Relaxed surfaces of AsAgO2F2 (Cmmm)

Miller indices refer to the conventional cell with roughly a = 6.9 Å, b = 7.6 Å, c = 2.8 Å. A slab's termination, or an adsorbate's site, needn't be the most stable one. Unless it was free, the lattice is the bulk crystal's, which may come from another functional.

A (010) slab (4 Ag, 4 As, 8 F and 8 O atoms), relaxed in r2SCAN:
24
Lattice="2.762 0 0 0 6.8534 0 0 0 30.0247" pbc="T T F"
F 0 0 7.217
As 0 0 8.941
O 1.381 1.217 8.986
O 1.381 5.636 8.986
Ag 1.381 3.427 9.078
F 0 0 10.739
F 0 3.427 11.259
Ag 1.381 0 12.937
O 1.381 2.224 13.04
O 1.381 4.629 13.04
As 0 3.427 13.05
F 0 3.427 14.827
F 0 0 15.198
As 0 0 16.974
O 1.381 1.202 16.985
O 1.381 5.651 16.985
Ag 1.381 3.427 17.088
F 0 0 18.766
F 0 3.427 19.286
Ag 1.381 0 20.946
O 1.381 2.21 21.039
O 1.381 4.644 21.039
As 0 3.427 21.084
F 0 3.427 22.808

A (131) slab (6 Ag, 6 As, 12 F and 12 O atoms), relaxed in r2SCAN:
36
Lattice="5.9607 0 0 -2.6601 6.8936 0 0 0 26.1224" pbc="T T F"
F 2.546 6.784 7.316
O -1.603 5.129 8.059
Ag 4.656 2.957 8.518
As -2.406 6.437 8.684
O 0.373 1.348 8.894
F 2.861 1.48 9.306
F 2.186 5.982 9.635
O -1.301 6.514 10.207
Ag 0.001 4.738 10.254
As 1.438 1.387 10.398
O 1.519 3.198 10.668
F 4.006 3.297 11.078
F -0.038 1.324 11.405
O 2.523 1.362 11.864
As 2.601 3.152 12.162
Ag 1.186 6.523 12.212
O 2.695 4.942 12.501
F -0.74 4.97 12.91
F 1.178 3.033 13.213
O 3.704 3.06 13.621
Ag 5.213 1.479 13.91
As 3.798 4.85 13.961
O -2.085 6.64 14.259
F 0.476 6.678 14.717
F 2.393 4.705 15.045
O -1.08 4.804 15.455
As -0.999 6.615 15.724
O 1.739 1.488 15.916
Ag 0.437 3.265 15.869
F 4.213 2.02 16.487
F -2.423 6.522 16.816
O 0.065 6.654 17.229
As 2.844 1.565 17.439
Ag 1.743 5.045 17.604
O 2.041 2.873 18.063
F 3.853 1.219 18.807
